Relaxed surfaces of CaBaN4Mg4 (P-3m1)

Miller indices refer to the conventional cell with roughly a = 3.6 Å, c = 12.8 Å. A slab's termination, or an adsorbate's site, needn't be the most stable one. Unless it was free, the lattice is the bulk crystal's, which may come from another functional.

A (0001) slab (2 Ba, 2 Ca, 8 Mg and 8 N atoms), relaxed in r2SCAN:
20
Lattice="3.6012 0 0 0 6.2375 0 0 0 28.5594" pbc="T T F"
Ba 0 0.214 8.279
N 1.801 5.308 9.813
N 0 1.962 10.043
Mg 0 4.011 10.214
Mg 1.801 1.152 10.571
Mg 1.801 5.161 12.036
Mg 0 2.11 12.211
N 0 4.172 12.632
N 1.801 1.027 12.731
Ca 0 6.202 14.223
Ca 1.801 3.154 14.336
N 0 2.092 15.828
N 1.801 5.184 15.928
Mg 1.801 1.009 16.348
Mg 0 4.196 16.523
Mg 0 1.967 17.989
Mg 1.801 5.345 18.346
N 1.801 1.157 18.516
N 0 4.048 18.747
Ba 1.801 2.905 20.28

A (0001) slab (1 Ba, 1 Ca, 4 Mg and 4 N atoms), relaxed in r2SCAN with the first 4 atoms held:
10
Lattice="3.6012 0 0 -1.8006 3.1187 0 0 0 26.8871" pbc="T T F"
N 0 2.079 11.658
Mg 1.801 1.04 12.216
Mg 0 2.079 13.888
N 1.801 1.04 14.442
Mg 0 2.079 7.897
N 1.801 1.04 8.479
Ca 0 0 10.057
Ba 0 0 16.44
N 0 2.079 18.415
Mg 1.801 1.04 18.993

A (01-12) slab (4 Ba, 4 Ca, 16 Mg and 16 N atoms), relaxed in r2SCAN:
40
Lattice="3.6012 0 0 0 14.2024 0 0 0 26.046" pbc="T T F"
Mg 1.801 9.941 8.128
Mg 0 2.467 8.292
Ba 0 5.83 8.341
N 1.801 3.409 8.712
N 0 10.842 8.664
Ca 1.801 12.94 8.872
N 1.801 7.906 8.953
N 0 0.518 9.228
Mg 0 8.85 9.684
Mg 1.801 1.447 9.877
Mg 0 11.333 10.732
Mg 1.801 3.967 10.771
N 1.801 12.295 11.402
N 0 4.874 11.491
Ba 1.801 7.015 11.609
N 0 9.371 11.726
Ca 0 14.162 11.696
N 1.801 1.939 11.896
Mg 1.801 10.279 12.386
Mg 0 2.896 12.49
Mg 1.801 12.676 13.556
Mg 0 5.293 13.66
N 0 13.633 14.15
N 1.801 6.202 14.32
Ca 1.801 1.41 14.35
Ba 0 8.557 14.437
N 0 3.277 14.644
N 1.801 10.698 14.555
Mg 1.801 4.239 15.314
Mg 0 11.605 15.275
Mg 0 14.125 16.169
Mg 1.801 6.722 16.362
N 1.801 0.852 16.818
N 0 7.666 17.093
Ca 0 2.632 17.174
N 0 12.163 17.334
N 1.801 4.73 17.382
Ba 1.801 9.742 17.705
Mg 1.801 13.105 17.755
Mg 0 5.631 17.918

A (01-11) slab (8 Ba, 8 Ca, 32 Mg and 32 N atoms), relaxed in r2SCAN:
80
Lattice="7.2024 0 0 -1.8006 13.135 0 0 0 27.9182" pbc="T T F"
Ba 0.001 7.704 6.849
Mg 1.77 10.767 8.126
Mg 5.433 10.766 8.122
N 1.665 8.697 8.369
N 5.538 8.696 8.367
N 3.603 11.433 8.788
N -0.001 11.523 8.902
Mg 3.602 9.162 9.109
Ca 0.01 0.196 9.533
Ca 3.591 0.2 9.538
Mg -0.001 9.347 9.452
Mg 1.81 3.799 9.738
Mg 5.392 3.804 9.726
N 1.801 1.784 10.291
N 5.4 1.784 10.278
N -0.001 4.651 10.346
N 3.601 4.637 10.395
Ba 1.821 6.898 10.514
Ba 5.383 6.903 10.523
Mg 3.603 11.275 10.893
Mg 0 11.391 11.048
Mg -0.009 2.568 11.111
Mg 3.609 2.566 11.13
N 3.604 9.073 11.325
N -0.002 9.132 11.49
N 1.831 12.071 11.804
N 5.374 12.076 11.813
Mg 1.831 9.823 12.284
Mg 5.372 9.835 12.295
Ca 5.408 0.671 12.506
Ca 1.791 0.765 12.556
Mg 0.002 4.801 12.557
Mg 3.599 4.792 12.567
N 0.008 2.592 13.167
N 3.593 2.588 13.187
N 1.791 5.524 13.431
N 5.411 5.517 13.425
Ba -0.001 7.71 13.934
Mg 1.804 11.943 13.931
Mg 1.797 3.413 13.987
Mg 5.405 3.393 13.965
Ba 3.602 7.646 13.985
Mg 5.398 11.963 13.953
N 1.81 9.832 14.487
N 5.393 9.84 14.493
N 0.009 12.769 14.732
N 3.593 12.765 14.751
Ca 3.611 1.456 15.362
Ca -0.007 1.551 15.412
Mg 0.002 10.564 15.351
Mg 3.599 10.555 15.362
Mg 1.77 5.533 15.635
Mg 5.432 5.522 15.623
N 1.771 3.285 16.114
N 5.43 3.28 16.105
N 3.603 6.224 16.428
N -0.002 6.283 16.593
Mg -0.008 12.791 16.788
Mg 3.61 12.788 16.808
Mg 3.601 3.965 16.87
Mg -0.002 4.082 17.026
Ba 1.78 8.459 17.404
Ba 5.421 8.454 17.395
N 0 10.719 17.523
N 0.001 0.438 17.64
N 3.601 0.437 17.627
N 3.602 10.706 17.572
Mg 1.791 11.557 18.18
Mg 5.412 11.552 18.192
Ca 1.81 2.022 18.381
Ca 5.392 2.025 18.386
Mg 3.602 6.01 18.467
Mg -0.001 6.195 18.81
N 3.602 3.834 19.016
N -0.002 3.923 19.131
N 1.936 6.66 19.549
N 5.266 6.661 19.551
Mg 1.831 4.589 19.792
Mg 5.371 4.591 19.796
Ba 3.601 7.652 21.07
